Relaxed crystal structures

Sn2Ge2Sb5 (P6/mmm), relaxed in r2SCAN+rVV10:
{"group": "P6/mmm", "cell": {"a": 5.485, "c": 9.018}, "sites": [["Sn", "2e", 0, 0, 0.3324], ["Ge", "2c", "1/3", "2/3", 0], ["Sb", "1a", 0, 0, 0], ["Sb", "4h", "1/3", "2/3", 0.322]]}

Sn2Ge2Sb5 (R-3m), relaxed in r2SCAN+rVV10:
{"group": "R-3m", "cell": {"a": 4.245, "c": 48.247}, "sites": [["Sb", "3a", 0, 0, 0], ["Sn", "6c", 0, 0, 0.3716], ["Sb", "6c", 0, 0, 0.7384], ["Sb", "6c", 0, 0, 0.1164], ["Ge", "6c", 0, 0, 0.4747]]}

Sn2Ge2Sb5 (R-3m), relaxed in r2SCAN+rVV10:
{"group": "R-3m", "cell": {"a": 4.309, "c": 100.581}, "sites": [["Ge", "6c", 0, 0, 0.6701], ["Sn", "6c", 0, 0, 0.6965], ["Ge", "6c", 0, 0, 0.0386], ["Sn", "6c", 0, 0, 0.0648], ["Sb", "6c", 0, 0, 0.4115], ["Sb", "6c", 0, 0, 0.769], ["Sb", "6c", 0, 0, 0.1174], ["Sb", "6c", 0, 0, 0.4736], ["Sb", "6c", 0, 0, 0.822]]}

Sn2Ge2Sb5 (P-3m1), relaxed in r2SCAN+rVV10:
{"group": "P-3m1", "cell": {"a": 4.318, "c": 132.655}, "sites": [["Ge", "2d", "1/3", "2/3", 0.0027], ["Sn", "2d", "1/3", "2/3", 0.0227], ["Ge", "2c", 0, 0, 0.0293], ["Sn", "2c", 0, 0, 0.0492], ["Ge", "2d", "2/3", "1/3", 0.0558], ["Sn", "2d", "2/3", "1/3", 0.0757], ["Ge", "2d", "1/3", "2/3", 0.0824], ["Sn", "2d", "1/3", "2/3", 0.1024], ["Ge", "2d", "2/3", "1/3", 0.1091], ["Sn", "2d", "2/3", "1/3", 0.129], ["Ge", "2c", 0, 0, 0.1356], ["Sn", "2c", 0, 0, 0.1555], ["Ge", "2d", "1/3", "2/3", 0.1621], ["Sn", "2d", "1/3", "2/3", 0.1821], ["Ge", "2d", "2/3", "1/3", 0.1887], ["Sn", "2d", "2/3", "1/3", 0.2085], ["Sb", "2c", 0, 0, 0.2186], ["Sb", "2d", "1/3", "2/3", 0.2369], ["Sb", "2d", "2/3", "1/3", 0.2483], ["Sb", "2c", 0, 0, 0.2656], ["Sb", "2d", "1/3", "2/3", 0.277], ["Sb", "2d", "2/3", "1/3", 0.2942], ["Sb", "2c", 0, 0, 0.3056], ["Sb", "2d", "1/3", "2/3", 0.3228], ["Sb", "2d", "2/3", "1/3", 0.3342], ["Sb", "2c", 0, 0, 0.3514], ["Sb", "2d", "1/3", "2/3", 0.3628], ["Sb", "2d", "2/3", "1/3", 0.38], ["Sb", "2c", 0, 0, 0.3914], ["Sb", "2d", "1/3", "2/3", 0.4086], ["Sb", "2d", "2/3", "1/3", 0.42], ["Sb", "2c", 0, 0, 0.4371], ["Sb", "2d", "1/3", "2/3", 0.4485], ["Sb", "2d", "2/3", "1/3", 0.4657], ["Sb", "2c", 0, 0, 0.4771], ["Sb", "2d", "1/3", "2/3", 0.4943]]}

SnGeSb2 (Cm), no spin, relaxed in r2SCAN+rVV10:
{"group": "Cm", "cell": {"a": 16.569, "b": 4.272, "c": 10.449, "beta": 98.38}, "sites": [["Sn", "2a", 0.37, 0, 0.084], ["Sn", "2a", 0.6279, 0, 0.9347], ["Ge", "2a", 0.2523, 0, 0.2303], ["Ge", "2a", 0.7455, 0, 0.7894], ["Sn", "2a", 0.9359, 0, 0.4286], ["Ge", "2a", 0.0703, 0, 0.6017], ["Sb", "2a", 0.9766, 0, 0.1722], ["Sb", "2a", 0.024, 0, 0.8373], ["Sb", "2a", 0.3456, 0, 0.8076], ["Sb", "2a", 0.6516, 0, 0.2103], ["Sb", "2a", 0.3303, 0, 0.4724], ["Sb", "2a", 0.6615, 0, 0.5525]]}

Sn2Ge2Sb5 (P-3m1), relaxed in r2SCAN+rVV10:
{"group": "P-3m1", "cell": {"a": 4.216, "c": 131.929}, "sites": [["Ge", "2c", 0, 0, 0.0093], ["Ge", "2d", "1/3", "2/3", 0.0149], ["Ge", "2d", "1/3", "2/3", 0.0336], ["Ge", "2d", "2/3", "1/3", 0.0392], ["Ge", "2d", "2/3", "1/3", 0.0579], ["Ge", "2c", 0, 0, 0.0634], ["Ge", "2c", 0, 0, 0.0821], ["Ge", "2d", "1/3", "2/3", 0.0876], ["Sn", "2d", "1/3", "2/3", 0.1077], ["Sb", "2d", "2/3", "1/3", 0.1183], ["Sb", "2c", 0, 0, 0.1378], ["Sb", "2d", "1/3", "2/3", 0.1496], ["Sb", "2d", "2/3", "1/3", 0.1678], ["Sb", "2c", 0, 0, 0.1799], ["Sb", "2d", "1/3", "2/3", 0.1969], ["Sn", "2d", "2/3", "1/3", 0.2088], ["Sb", "2c", 0, 0, 0.2246], ["Sn", "2d", "1/3", "2/3", 0.237], ["Sb", "2d", "2/3", "1/3", 0.2525], ["Sn", "2c", 0, 0, 0.2648], ["Sb", "2d", "1/3", "2/3", 0.2805], ["Sb", "2d", "2/3", "1/3", 0.2931], ["Sb", "2c", 0, 0, 0.3091], ["Sb", "2d", "1/3", "2/3", 0.3217], ["Sn", "2d", "2/3", "1/3", 0.3373], ["Sb", "2c", 0, 0, 0.3498], ["Sn", "2d", "1/3", "2/3", 0.3648], ["Sb", "2d", "2/3", "1/3", 0.3777], ["Sn", "2c", 0, 0, 0.3924], ["Sb", "2d", "1/3", "2/3", 0.4052], ["Sn", "2d", "2/3", "1/3", 0.4204], ["Sb", "2c", 0, 0, 0.4325], ["Sb", "2d", "1/3", "2/3", 0.4492], ["Sb", "2d", "2/3", "1/3", 0.4614], ["Sb", "2c", 0, 0, 0.479], ["Sb", "2d", "1/3", "2/3", 0.491]]}

Sn2Ge2Sb5 (P-3m1), relaxed in r2SCAN+rVV10:
{"group": "P-3m1", "cell": {"a": 4.281, "c": 136.667}, "sites": [["Ge", "2c", 0, 0, 0.009], ["Ge", "2d", "2/3", "1/3", 0.0143], ["Ge", "2d", "2/3", "1/3", 0.0323], ["Ge", "2d", "1/3", "2/3", 0.0376], ["Ge", "2d", "1/3", "2/3", 0.0559], ["Ge", "2d", "2/3", "1/3", 0.0611], ["Ge", "2d", "2/3", "1/3", 0.0791], ["Ge", "2c", 0, 0, 0.0843], ["Sn", "2c", 0, 0, 0.1036], ["Sb", "2d", "1/3", "2/3", 0.1136], ["Sb", "2d", "2/3", "1/3", 0.1316], ["Sb", "2c", 0, 0, 0.1428], ["Sb", "2d", "1/3", "2/3", 0.1598], ["Sb", "2d", "2/3", "1/3", 0.1709], ["Sb", "2c", 0, 0, 0.1878], ["Sb", "2d", "1/3", "2/3", 0.1989], ["Sb", "2d", "2/3", "1/3", 0.2158], ["Sb", "2c", 0, 0, 0.227], ["Sb", "2d", "1/3", "2/3", 0.2438], ["Sb", "2d", "2/3", "1/3", 0.255], ["Sb", "2c", 0, 0, 0.2719], ["Sb", "2d", "1/3", "2/3", 0.2831], ["Sb", "2d", "2/3", "1/3", 0.3008], ["Sn", "2c", 0, 0, 0.3108], ["Sn", "2c", 0, 0, 0.3316], ["Sb", "2d", "1/3", "2/3", 0.3416], ["Sb", "2d", "2/3", "1/3", 0.3605], ["Sn", "2c", 0, 0, 0.3704], ["Sn", "2c", 0, 0, 0.3912], ["Sb", "2d", "1/3", "2/3", 0.4012], ["Sb", "2d", "2/3", "1/3", 0.42], ["Sn", "2c", 0, 0, 0.43], ["Sn", "2c", 0, 0, 0.4507], ["Sb", "2d", "1/3", "2/3", 0.4607], ["Sb", "2d", "2/3", "1/3", 0.4797], ["Sn", "2c", 0, 0, 0.4896]]}

Sn2Ge2Sb5 (R3m), relaxed in r2SCAN+rVV10:
{"group": "R3m", "cell": {"a": 4.319, "c": 99.986}, "sites": [["Sn", "3a", 0, 0, 0.6711], ["Ge", "3a", 0, 0, 0.6976], ["Sn", "3a", 0, 0, 0.0396], ["Ge", "3a", 0, 0, 0.0661], ["Sb", "3a", 0, 0, 0.4105], ["Sb", "3a", 0, 0, 0.7672], ["Sb", "3a", 0, 0, 0.1156], ["Sb", "3a", 0, 0, 0.4719], ["Sb", "3a", 0, 0, 0.8204], ["Ge", "3a", 0, 0, 0.329], ["Sn", "3a", 0, 0, 0.3025], ["Ge", "3a", 0, 0, 0.9605], ["Sn", "3a", 0, 0, 0.9341], ["Sb", "3a", 0, 0, 0.5873], ["Sb", "3a", 0, 0, 0.2297], ["Sb", "3a", 0, 0, 0.8813], ["Sb", "3a", 0, 0, 0.525], ["Sb", "3a", 0, 0, 0.1765]]}

Sn2Ge2Sb5 (P3m1), relaxed in r2SCAN+rVV10:
{"group": "P3m1", "cell": {"a": 4.32, "c": 132.512}, "sites": [["Sb", "1a", 0, 0, 0], ["Ge", "1b", "1/3", "2/3", 0.0084], ["Ge", "1b", "1/3", "2/3", 0.0269], ["Sn", "1c", "2/3", "1/3", 0.0335], ["Sn", "1c", "2/3", "1/3", 0.0549], ["Ge", "1a", 0, 0, 0.0615], ["Ge", "1a", 0, 0, 0.08], ["Sn", "1b", "1/3", "2/3", 0.0867], ["Sn", "1b", "1/3", "2/3", 0.1081], ["Ge", "1c", "2/3", "1/3", 0.1147], ["Ge", "1c", "2/3", "1/3", 0.1332], ["Sn", "1a", 0, 0, 0.1399], ["Sn", "1a", 0, 0, 0.1614], ["Ge", "1c", "2/3", "1/3", 0.168], ["Ge", "1c", "2/3", "1/3", 0.1865], ["Sn", "1b", "1/3", "2/3", 0.1932], ["Sn", "1b", "1/3", "2/3", 0.2145], ["Ge", "1a", 0, 0, 0.2212], ["Ge", "1a", 0, 0, 0.2397], ["Sn", "1c", "2/3", "1/3", 0.2463], ["Sn", "1c", "2/3", "1/3", 0.2678], ["Ge", "1a", 0, 0, 0.2745], ["Ge", "1a", 0, 0, 0.293], ["Sn", "1b", "1/3", "2/3", 0.2996], ["Sn", "1b", "1/3", "2/3", 0.321], ["Ge", "1c", "2/3", "1/3", 0.3276], ["Ge", "1c", "2/3", "1/3", 0.3461], ["Sn", "1a", 0, 0, 0.3528], ["Sn", "1a", 0, 0, 0.3742], ["Ge", "1b", "1/3", "2/3", 0.3808], ["Ge", "1b", "1/3", "2/3", 0.3994], ["Sn", "1c", "2/3", "1/3", 0.4059], ["Sn", "1c", "2/3", "1/3", 0.4273], ["Sb", "1a", 0, 0, 0.4375], ["Sb", "1b", "1/3", "2/3", 0.4557], ["Sb", "1c", "2/3", "1/3", 0.4671], ["Sb", "1a", 0, 0, 0.4844], ["Sb", "1b", "1/3", "2/3", 0.4958], ["Sb", "1c", "2/3", "1/3", 0.513], ["Sb", "1a", 0, 0, 0.5244], ["Sb", "1b", "1/3", "2/3", 0.5416], ["Sb", "1c", "2/3", "1/3", 0.553], ["Sb", "1a", 0, 0, 0.5702], ["Sb", "1b", "1/3", "2/3", 0.5816], ["Sb", "1c", "2/3", "1/3", 0.5988], ["Sb", "1a", 0, 0, 0.6102], ["Sb", "1b", "1/3", "2/3", 0.6274], ["Sb", "1c", "2/3", "1/3", 0.6388], ["Sb", "1a", 0, 0, 0.656], ["Sb", "1b", "1/3", "2/3", 0.6674], ["Sb", "1c", "2/3", "1/3", 0.6846], ["Sb", "1a", 0, 0, 0.6961], ["Sb", "1b", "1/3", "2/3", 0.7133], ["Sb", "1c", "2/3", "1/3", 0.7247], ["Sb", "1a", 0, 0, 0.7419], ["Sb", "1b", "1/3", "2/3", 0.7533], ["Sb", "1c", "2/3", "1/3", 0.7705], ["Sb", "1a", 0, 0, 0.7819], ["Sb", "1b", "1/3", "2/3", 0.7991], ["Sb", "1c", "2/3", "1/3", 0.8105], ["Sb", "1a", 0, 0, 0.8277], ["Sb", "1b", "1/3", "2/3", 0.8391], ["Sb", "1c", "2/3", "1/3", 0.8563], ["Sb", "1a", 0, 0, 0.8678], ["Sb", "1b", "1/3", "2/3", 0.885], ["Sb", "1c", "2/3", "1/3", 0.8964], ["Sb", "1a", 0, 0, 0.9136], ["Sb", "1b", "1/3", "2/3", 0.925], ["Sb", "1c", "2/3", "1/3", 0.9422], ["Sb", "1a", 0, 0, 0.9536], ["Sb", "1b", "1/3", "2/3", 0.971], ["Sb", "1c", "2/3", "1/3", 0.9823]]}

Sn2Ge2Sb5 (P-3m1), relaxed in r2SCAN+rVV10:
{"group": "P-3m1", "cell": {"a": 4.216, "c": 15.805}, "sites": [["Sb", "1a", 0, 0, 0], ["Sn", "2d", "1/3", "2/3", 0.1118], ["Sb", "2d", "2/3", "1/3", 0.2391], ["Ge", "2c", 0, 0, 0.3254], ["Sb", "2d", "1/3", "2/3", 0.4484]]}

Sn2Ge2Sb5 (P-3m1), relaxed in r2SCAN+rVV10:
{"group": "P-3m1", "cell": {"a": 4.233, "c": 49.395}, "sites": [["Sn", "2c", 0, 0, 0.1084], ["Sn", "2d", "1/3", "2/3", 0.036], ["Sn", "2d", "1/3", "2/3", 0.818], ["Ge", "2c", 0, 0, 0.475], ["Ge", "2d", "1/3", "2/3", 0.5393], ["Ge", "2d", "1/3", "2/3", 0.589], ["Sb", "1a", 0, 0, 0], ["Sb", "2c", 0, 0, 0.2265], ["Sb", "2c", 0, 0, 0.3378], ["Sb", "2d", "1/3", "2/3", 0.1502], ["Sb", "2d", "1/3", "2/3", 0.2586], ["Sb", "2d", "1/3", "2/3", 0.3875], ["Sb", "2d", "1/3", "2/3", 0.6936], ["Sb", "2d", "1/3", "2/3", 0.9254]]}

Sn2Ge2Sb5 (P-3m1), no spin, relaxed in r2SCAN+rVV10:
{"group": "P-3m1", "cell": {"a": 4.225, "c": 131.026}, "sites": [["Ge", "2d", "1/3", "2/3", 0.0028], ["Ge", "2d", "1/3", "2/3", 0.0216], ["Ge", "2c", 0, 0, 0.0272], ["Ge", "2c", 0, 0, 0.046], ["Ge", "2d", "2/3", "1/3", 0.0516], ["Ge", "2d", "2/3", "1/3", 0.0706], ["Ge", "2c", 0, 0, 0.0762], ["Ge", "2c", 0, 0, 0.0949], ["Sb", "2d", "1/3", "2/3", 0.1038], ["Sb", "2d", "2/3", "1/3", 0.1224], ["Sb", "2c", 0, 0, 0.1343], ["Sb", "2d", "1/3", "2/3", 0.1523], ["Sb", "2d", "2/3", "1/3", 0.1643], ["Sb", "2c", 0, 0, 0.1818], ["Sb", "2d", "1/3", "2/3", 0.194], ["Sn", "2d", "2/3", "1/3", 0.2106], ["Sb", "2c", 0, 0, 0.2227], ["Sn", "2d", "1/3", "2/3", 0.2384], ["Sb", "2d", "2/3", "1/3", 0.2512], ["Sn", "2c", 0, 0, 0.2658], ["Sb", "2d", "1/3", "2/3", 0.2792], ["Sn", "2d", "2/3", "1/3", 0.2932], ["Sb", "2c", 0, 0, 0.3069], ["Sn", "2d", "1/3", "2/3", 0.3206], ["Sb", "2d", "2/3", "1/3", 0.3347], ["Sn", "2c", 0, 0, 0.3481], ["Sb", "2d", "1/3", "2/3", 0.3627], ["Sn", "2d", "2/3", "1/3", 0.3755], ["Sb", "2c", 0, 0, 0.3912], ["Sn", "2d", "1/3", "2/3", 0.4033], ["Sb", "2d", "2/3", "1/3", 0.4199], ["Sb", "2c", 0, 0, 0.4321], ["Sb", "2d", "1/3", "2/3", 0.4495], ["Sb", "2d", "2/3", "1/3", 0.4615], ["Sb", "2c", 0, 0, 0.4792], ["Sb", "2d", "1/3", "2/3", 0.4911]]}
